Relaxed structures from a DFT study of Cl on O's site in amorphous In-Ga-Zn oxide (In:Ga:Zn = 3:2:1)

They can include metastable forms and reference structures, such as a clean host or a free molecule. Learned potentials proposed many of the starting structures, and made any amorphous part.

A periodic cell (ClGa24In36O101Zn12, charge -1), relaxed in HSE06:
174
Lattice="12.9798 0 0 0 12.9798 0 0 0 12.9798" pbc="T T T"
O 2.362 3.304 0.036
Ga 0.147 7.572 0.002
O 1.812 6.804 0.075
In 8.066 3.538 0.22
O 3.55 11.203 0.164
O 4.439 5.015 0.27
Ga 10.089 1.357 0.447
In 8.262 7.631 0.422
O 0.394 9.288 0.603
In 4.574 2.97 0.701
In 10.964 5.119 0.779
O 4.269 8.598 0.845
O 11.249 12.958 0.849
O 8.298 1.467 0.936
Zn 4.048 0.013 1.032
O 8.963 5.628 1.145
O 10.394 3.022 1.228
Ga 1.013 3.777 1.212
In 9.925 10.921 1.248
O 12.033 6.887 1.272
In 0.277 0.471 1.548
Ga 5.696 5.83 1.492
Zn 2.831 7.5 1.587
Ga 4.552 10.206 1.652
O 9.322 8.785 1.838
O 6.739 4.184 1.905
O 0.781 11.484 1.879
O 2.452 0.481 2.114
O 5.405 1.544 2.104
O 5.342 11.885 2.069
In 7.084 0.28 2.17
O 0.24 2.403 2.157
O 8.364 11.664 2.424
O 1.545 4.97 2.55
O 4.223 6.358 2.599
O 3.926 3.489 2.725
O 6.853 6.82 2.686
In 12.966 9.54 2.659
O 11.171 10.652 2.835
O 11.517 4.835 2.957
O 1.493 7.945 2.969
O 3.162 10.422 2.961
In 11.415 2.799 3.14
In 8.185 5.248 3.144
In 0.037 6.357 3.085
O 5.755 9.569 3.158
Ga 3.208 5.029 3.376
In 3.377 1.664 3.514
Zn 6.167 2.898 3.471
Ga 9.99 8.158 3.472
Ga 1.819 11.886 3.462
O 10.503 0.942 3.633
In 7.595 10.332 3.785
O 11.826 8.081 3.856
O 0.227 0.149 3.953
In 5.533 7.666 4.003
O 7.495 1.308 4.092
O 9.485 6.488 4.184
In 4.645 11.337 4.188
In 11.41 12.072 4.265
O 9.316 3.595 4.427
O 0.86 10.505 4.363
Ga 9.182 1.717 4.648
O 3.102 12.773 4.592
In 2.369 9.063 4.668
O 9.017 9.205 4.67
O 6.652 4.406 4.769
Zn 10.895 5.247 4.834
O 3.74 7.54 4.922
O 6.503 11.777 4.875
O 4.892 1.936 4.99
O 1.992 2.339 5.116
O 3.18 4.836 5.22
O 12.885 5.714 5.201
Ga 0.461 1.343 5.329
O 12.263 2.786 5.291
Zn 12.498 7.634 5.761
O 6.408 8.339 5.774
O 3.825 10.263 5.761
In 6.37 0.572 5.919
In 1.178 4.215 5.992
Zn 8.345 7.994 6.086
In 5.081 3.767 6.159
In 8.248 4.287 6.249
O 1.304 8.125 6.235
O 11.103 11.49 6.178
Zn 3.255 1.256 6.276
O 9.861 1.412 6.353
O 10.437 4.729 6.745
In 3.441 6.55 6.665
O 6.858 2.407 6.776
O 10.831 7.793 6.761
O 8.155 6.26 6.919
O 0.682 0.581 6.992
O 4.5 0.009 7.197
In 11.319 2.913 7.306
Ga 4.107 11.179 7.295
O 5.24 5.477 7.383
Ga 5.669 8.622 7.413
O 7.664 12.494 7.378
O 3.752 2.815 7.462
O 8.515 9.477 7.603
In 10.592 9.771 7.555
Ga 9.332 0.212 7.689
O 1.995 5.453 7.652
Zn 1.395 9.331 7.665
O 0.442 3.232 7.828
Ga 10.484 6.284 7.827
In 12.251 12.236 7.824
O 3.958 8.136 7.917
O 5.688 10.418 7.938
O 12.652 10.197 8.193
O 2.585 10.782 8.233
Ga 7.457 10.883 8.227
Ga 6.859 5.918 8.329
O 7.828 4.149 8.385
Ga 7.207 2.423 8.603
O 10.205 11.834 8.622
O 11.572 1.248 8.665
O 6.617 7.77 8.737
Ga 0.649 1.626 8.847
O 8.888 1.656 8.775
Zn 4.248 1.11 8.896
In 2.712 3.916 8.936
Zn 0.785 6.399 8.976
O 11.888 6.309 9.057
O 9.403 6.497 9.311
O 1.42 8.199 9.344
O 2.485 1.828 9.491
O 10.727 3.635 9.546
O 0.602 12.75 9.514
O 5.886 1.736 9.6
O 10.539 9.069 9.64
In 8.349 8.348 9.735
Ga 2.086 11.692 9.73
In 3.387 8.362 9.904
Ga 10.243 1.908 9.968
O 7.854 10.452 10.028
O 7.025 5.684 10.211
In 12.72 9.534 10.246
O 1.263 4.987 10.332
O 3.645 12.451 10.282
Zn 9.982 10.889 10.549
O 3.857 4.206 10.605
In 8.933 4.726 10.55
Ga 10.803 7.111 10.625
O 0.283 2.179 10.717
In 12.38 4.158 10.882
O 4.633 9.568 10.985
O 1.608 10.402 10.957
Cl 8.286 0.449 11.168
O 4.194 6.966 11.23
O 11.805 11.203 11.179
In 12.352 0.171 11.346
In 5.579 5.06 11.414
O 12.355 7.838 11.363
Zn 6.038 1.216 11.485
Ga 4.452 11.32 11.492
In 2.278 1.713 11.603
O 10.793 5.438 11.586
O 9.199 7.739 11.563
O 10.821 1.543 11.659
In 2.659 5.332 11.937
Ga 7.389 10.8 11.855
O 6.038 12.038 11.995
O 6.193 3.106 12.271
Ga 5.267 8.199 12.297
O 9.15 10.88 12.38
O 1.093 0.123 12.531
O 4.144 1.242 12.467
O 6.841 9.207 12.625
O 6.388 6.672 12.927
O 12.794 4.379 12.974
In 1.49 10.921 12.968
